Relaxed structures: R-3m RbSmS2(0001) on P-3m1 Mg3Nb6O11(10-10)

6 cells of RbSmS2(0001) on 2 of Mg3Nb6O11(10-10), with [1-100] along [0001]; the film is strained by +3.9% and −2.8% in the plane and −0.2% along its normal. The learned potential PET-MAD placed the film on the substrate, for up to three pairs of terminations. DFT then relaxed up to 6 Å on each side of the interface, with the rest of the substrate held and the rest of the film rigid, and the same atoms of each slab alone.

The interface (30 Mg, 60 Nb, 110 O, 18 Rb, 36 S and 18 Sm atoms), relaxed in r2SCAN+rVV10:
272
Lattice="0 7.4452 0 -12.0625 0 0 0 0 64" pbc="T T F"
O -7.239 3.696 7.036
O -1.207 3.696 7.036
Nb -6.091 2.555 8.024
Nb -0.06 2.555 8.024
O -9.063 5.991 7.957
O -3.031 5.991 7.957
O -11.994 6.155 8.112
O -5.963 6.155 8.112
Mg -9.028 0.416 8.162
Mg -2.997 0.416 8.162
Nb -7.389 4.863 8.689
Nb -1.358 4.863 8.689
O -10.619 1.285 8.76
O -7.421 1.26 8.817
O -4.588 1.285 8.76
O -1.39 1.26 8.817
Nb -10.597 4.984 8.876
Nb -4.566 4.984 8.876
O -9.02 3.733 9.607
O -2.988 3.733 9.607
Mg -12.052 0.005 9.677
Mg -6.021 0.005 9.677
Nb -10.643 2.619 10.416
Nb -7.403 2.612 10.43
Nb -4.611 2.619 10.416
Nb -1.372 2.612 10.43
O -7.444 6.17 10.438
O -1.413 6.17 10.438
O -10.621 6.153 10.503
O -4.59 6.153 10.503
O -12.04 1.3 11.269
O -6.009 1.3 11.269
Nb -6.052 4.863 11.254
Nb -0.021 4.863 11.254
O -9.033 1.413 11.351
O -3.002 1.413 11.351
Mg -8.996 6.892 11.423
Mg -2.964 6.892 11.423
O -10.56 3.713 12.244
O -7.55 3.724 12.237
O -4.528 3.713 12.244
O -1.519 3.724 12.237
Mg -6.031 0.567 13.127
Mg 0 0.567 13.127
O -6.031 6.053 13.127
O 0 6.053 13.127
O -9.047 6.161 13.237
O -3.016 6.161 13.237
Nb -9.047 2.581 13.254
Nb -3.016 2.581 13.254
O -10.459 1.284 14.052
O -7.634 1.284 14.052
O -4.428 1.284 14.052
O -1.603 1.284 14.052
Nb -10.444 4.864 14.061
Nb -7.649 4.864 14.061
Nb -4.413 4.864 14.061
Nb -1.618 4.864 14.061
Mg -9.047 0 14.868
Mg -3.016 0 14.868
O -6.031 3.723 14.868
O 0 3.723 14.868
Nb -10.444 2.581 15.675
Nb -7.649 2.581 15.675
Nb -4.413 2.581 15.675
Nb -1.618 2.581 15.675
O -10.459 6.161 15.683
O -7.634 6.161 15.683
O -4.428 6.161 15.683
O -1.603 6.161 15.683
O -9.047 1.284 16.499
O -3.016 1.284 16.499
Nb -9.047 4.864 16.482
Nb -3.016 4.864 16.482
O -6.031 1.393 16.609
O 0 1.393 16.609
Mg -6.031 6.878 16.609
Mg 0 6.878 16.609
O -10.555 3.723 17.479
O -7.539 3.723 17.479
O -4.523 3.723 17.479
O -1.508 3.723 17.479
Mg -9.047 0.567 18.35
Mg -3.016 0.567 18.35
O -9.047 6.053 18.35
O -3.016 6.053 18.35
Nb -6.031 2.581 18.477
Nb 0 2.581 18.477
O -6.031 6.161 18.46
O 0 6.161 18.46
O -10.65 1.284 19.276
O -7.444 1.284 19.276
O -4.619 1.284 19.276
O -1.413 1.284 19.276
Nb -10.665 4.864 19.284
Nb -7.429 4.864 19.284
Nb -4.634 4.864 19.284
Nb -1.397 4.864 19.284
Mg -6.031 0 20.091
Mg 0 0 20.091
O -9.047 3.723 20.091
O -3.016 3.723 20.091
Nb -10.665 2.581 20.898
Nb -7.429 2.581 20.898
Nb -4.634 2.581 20.898
Nb -1.397 2.581 20.898
O -10.65 6.161 20.907
O -7.444 6.161 20.907
O -4.619 6.161 20.907
O -1.413 6.161 20.907
O -6.031 1.284 21.722
O 0 1.284 21.722
Nb -6.031 4.864 21.705
Nb 0 4.864 21.705
O -9.047 1.393 21.832
O -3.016 1.393 21.832
Mg -9.047 6.878 21.832
Mg -3.016 6.878 21.832
O -10.555 3.723 22.703
O -7.539 3.723 22.703
O -4.523 3.723 22.703
O -1.508 3.723 22.703
Mg -6.031 0.567 23.573
Mg 0 0.567 23.573
O -6.031 6.053 23.573
O 0 6.053 23.573
Nb -9.047 2.581 23.701
Nb -3.016 2.581 23.701
O -9.047 6.161 23.683
O -3.016 6.161 23.683
O -10.459 1.284 24.499
O -7.634 1.284 24.499
O -4.428 1.284 24.499
O -1.603 1.284 24.499
Nb -10.444 4.864 24.507
Nb -7.649 4.864 24.507
Nb -4.413 4.864 24.507
Nb -1.618 4.864 24.507
Mg -9.047 0 25.314
Mg -3.016 0 25.314
O -6.031 3.723 25.314
O 0 3.723 25.314
Nb -10.444 2.581 26.121
Nb -7.649 2.581 26.121
Nb -4.413 2.581 26.121
Nb -1.618 2.581 26.121
O -10.459 6.161 26.13
O -7.634 6.161 26.13
O -4.428 6.161 26.13
O -1.603 6.161 26.13
O -9.047 1.284 26.945
O -3.016 1.284 26.945
Nb -9.047 4.864 26.928
Nb -3.016 4.864 26.928
O -6.031 1.393 27.055
O 0 1.393 27.055
Mg -6.031 6.878 27.055
Mg 0 6.878 27.055
O -10.55 3.728 27.932
O -7.54 3.725 27.935
O -4.513 3.728 27.937
O -1.514 3.724 27.94
Mg -9 0.554 28.759
Mg -2.97 0.558 28.764
O -9.02 6.034 28.819
O -2.987 6.034 28.829
Nb -6.048 2.585 28.918
Nb -0.024 2.583 28.918
O -12.031 6.147 28.919
O -5.994 6.148 28.917
O -10.641 1.269 29.656
O -7.434 1.26 29.721
O -4.61 1.274 29.666
O -1.4 1.254 29.733
Nb -7.4 4.841 29.736
Nb -1.37 4.835 29.747
Nb -10.644 4.842 29.758
Nb -4.61 4.842 29.767
O -9.019 3.716 30.532
Mg -12.049 7.436 30.533
Mg -6.023 7.44 30.528
O -2.986 3.717 30.563
Nb -10.586 2.471 31.254
Nb -4.569 2.478 31.275
Nb -7.384 2.58 31.442
O -10.618 6.154 31.4
O -7.436 6.167 31.355
O -4.604 6.157 31.401
O -1.398 6.159 31.373
Nb -1.33 2.571 31.454
Mg -9.034 7.01 32.049
Mg -3.014 7.011 32.027
O -11.977 1.277 32.107
O -5.972 1.28 32.102
O -9.062 1.443 32.234
O -3.027 1.444 32.215
Nb -6.131 4.864 32.169
Nb -0.075 4.869 32.171
O -7.41 3.744 33.067
O -1.276 3.708 33.109
Rb -6.521 1.859 34.948
Rb -10.583 1.963 34.896
Rb -2.483 2.077 35.004
S -8.543 0.67 36.948
S -10.551 4.386 36.928
S -4.488 0.685 37.002
S -0.485 0.697 36.984
S -6.482 4.37 36.954
S -2.496 4.415 37.038
Sm -10.537 6.81 38.401
Sm -6.509 6.799 38.402
Sm -2.488 6.823 38.444
Sm -8.517 3.137 38.45
Sm -4.503 3.142 38.508
Sm -0.477 3.147 38.501
S -10.516 1.836 39.948
S -8.525 5.569 39.932
S -6.529 1.828 39.951
S -2.481 1.845 39.984
S -4.514 5.593 39.975
S -0.461 5.589 39.97
Rb -8.518 0.552 42.255
Rb -4.498 0.552 42.255
Rb -0.477 0.552 42.255
Rb -10.529 4.275 42.255
Rb -6.508 4.275 42.255
Rb -2.487 4.275 42.255
S -8.518 3.03 44.564
S -4.498 3.03 44.564
S -0.477 3.03 44.564
S -10.529 6.753 44.564
S -6.508 6.753 44.564
S -2.487 6.753 44.564
Sm -10.529 1.793 46.065
Sm -6.508 1.793 46.065
Sm -2.487 1.793 46.065
Sm -8.519 5.516 46.065
Sm -4.498 5.516 46.065
Sm -0.477 5.516 46.065
S -8.519 0.556 47.566
S -4.498 0.556 47.566
S -0.477 0.556 47.566
S -10.529 4.278 47.566
S -6.508 4.278 47.566
S -2.487 4.278 47.566
Rb -8.518 3.034 49.875
Rb -4.498 3.034 49.875
Rb -0.477 3.034 49.875
Rb -10.529 6.756 49.875
Rb -6.508 6.756 49.875
Rb -2.487 6.756 49.875
S -10.532 1.766 52.157
S -6.511 1.766 52.157
S -2.49 1.766 52.157
S -8.521 5.446 52.164
S -4.5 5.446 52.164
S -0.479 5.446 52.164
Sm -8.523 0.469 53.558
Sm -4.503 0.469 53.558
Sm -0.482 0.469 53.558
Sm -10.533 4.25 53.649
Sm -6.512 4.25 53.649
Sm -2.491 4.25 53.649
S -8.521 2.928 55.043
S -4.5 2.928 55.043
S -0.479 2.928 55.043
S -10.532 6.704 55.006
S -6.511 6.704 55.006
S -2.49 6.704 55.006
Rb -10.531 1.619 57.05
Rb -6.51 1.619 57.05
Rb -2.489 1.619 57.05

The strained slab of R-3m RbSmS2(0001) alone (18 Rb, 36 S and 18 Sm atoms), relaxed in r2SCAN+rVV10:
72
Lattice="0 7.4452 0 -12.0625 0 0 0 0 35.84" pbc="T T F"
Rb -10.501 2.044 6.857
Rb -6.479 2.047 6.856
Rb -2.455 2.047 6.857
S -8.489 0.738 8.807
S -4.468 0.738 8.807
S -0.447 0.738 8.808
S -10.499 4.404 8.853
S -6.478 4.405 8.853
S -2.457 4.405 8.853
Sm -10.499 6.845 10.269
Sm -6.478 6.845 10.269
Sm -2.458 6.845 10.269
Sm -8.489 3.182 10.373
Sm -4.468 3.182 10.373
Sm -0.447 3.182 10.374
S -10.499 1.857 11.822
S -6.478 1.857 11.822
S -2.458 1.857 11.822
S -8.489 5.636 11.81
S -4.468 5.636 11.81
S -0.447 5.636 11.81
Rb -8.489 0.593 14.11
Rb -4.468 0.593 14.11
Rb -0.447 0.593 14.11
Rb -10.499 4.315 14.11
Rb -6.478 4.315 14.11
Rb -2.457 4.315 14.11
S -8.488 3.071 16.419
S -4.468 3.071 16.419
S -0.447 3.071 16.419
S -10.499 6.793 16.419
S -6.478 6.793 16.419
S -2.457 6.793 16.419
Sm -10.499 1.833 17.92
Sm -6.478 1.833 17.92
Sm -2.458 1.833 17.92
Sm -8.489 5.556 17.92
Sm -4.468 5.556 17.92
Sm -0.447 5.556 17.92
S -8.489 0.596 19.421
S -4.468 0.596 19.421
S -0.447 0.596 19.421
S -10.499 4.319 19.421
S -6.478 4.319 19.421
S -2.457 4.319 19.421
Rb -8.489 3.074 21.73
Rb -4.468 3.074 21.73
Rb -0.447 3.074 21.73
Rb -10.499 6.797 21.73
Rb -6.478 6.797 21.73
Rb -2.457 6.797 21.73
S -10.502 1.807 24.012
S -6.481 1.807 24.012
S -2.461 1.807 24.012
S -8.491 5.486 24.019
S -4.47 5.486 24.019
S -0.449 5.486 24.019
Sm -8.493 0.509 25.413
Sm -4.472 0.509 25.413
Sm -0.452 0.509 25.413
Sm -10.503 4.29 25.504
Sm -6.482 4.29 25.504
Sm -2.461 4.29 25.504
S -8.491 2.969 26.898
S -4.47 2.969 26.898
S -0.449 2.969 26.898
S -10.502 6.744 26.861
S -6.481 6.744 26.861
S -2.46 6.744 26.861
Rb -10.501 1.66 28.906
Rb -6.48 1.66 28.906
Rb -2.459 1.66 28.906
